Relaxed structures from a DFT study of Mo on Al's site in ScAl7N8 (Cm)

They can include metastable forms and reference structures, such as a clean host or a free molecule. Learned potentials proposed many of the starting structures, and made any amorphous part.

A periodic cell (Al27MoN32Sc4, charge -2, net moment 1 μB), relaxed in DD-RSH-CAM:
64
Lattice="-5.0116 6.3218 5.4805 5.0116 6.3218 -5.4805 -5.0257 6.3218 -5.484" pbc="T T T"
Al 0.011 11.072 -8.195
N -0.652 9.528 -7.451
Al -2.511 9.478 -7.332
Al -2.446 12.641 -7.291
N -0.543 12.644 -7.286
Sc -0.014 9.286 -5.507
Al -4.984 9.436 -5.451
N 2.069 9.448 -5.478
N -3.035 9.465 -5.474
N -2.947 12.64 -5.466
N -3.036 15.816 -5.474
Sc -5.017 12.639 -5.356
Al -4.984 15.842 -5.445
Al 2.56 7.873 -4.552
Al -2.422 11.055 -4.564
N -0.553 11.102 -4.553
Al -2.423 14.227 -4.564
N -5.564 7.945 -4.488
Al -2.462 7.896 -4.488
N -5.607 10.894 -4.526
N -5.606 14.382 -4.518
N -5.563 17.338 -4.489
N -0.67 7.888 -4.241
Al -4.971 10.972 -2.768
N -3.047 11.028 -2.764
Al 0.012 11.054 -2.784
Al -4.976 14.305 -2.754
N -3.049 14.252 -2.765
N -3.106 4.74 -2.674
N 1.949 4.761 -2.708
Al -5.001 7.894 -2.713
N -3.105 7.9 -2.675
N 1.954 7.878 -2.706
Al 0.04 4.76 -2.633
Al 0.046 7.877 -2.621
N -5.643 12.629 -2.242
N -5.662 9.441 -1.962
N -0.594 12.641 -1.991
Al -7.524 9.484 -1.851
Al -7.499 12.645 -1.95
N -0.521 3.122 -1.781
Al -2.431 3.152 -1.813
Al -2.486 6.319 -1.801
N -0.598 6.317 -1.79
Al -2.427 9.486 -1.812
N -0.518 9.517 -1.775
Al -2.501 12.642 -1.846
Mo -5.278 12.661 -0.272
Al -4.976 6.317 0.032
N -3.017 6.32 0.046
N -2.941 9.513 0.003
Sc -5.02 9.664 -0.019
N -7.861 12.64 -0.048
N -2.872 12.642 -0.015
Al -2.464 4.683 0.929
N -5.564 7.856 0.927
Al -2.462 7.955 0.931
Al -2.45 11.089 0.929
Al -7.48 11.063 0.995
N -5.687 11.068 1.223
N -3.105 4.723 2.724
Al -5 7.906 2.696
N -3.106 7.918 2.723
Sc -4.977 6.32 5.432
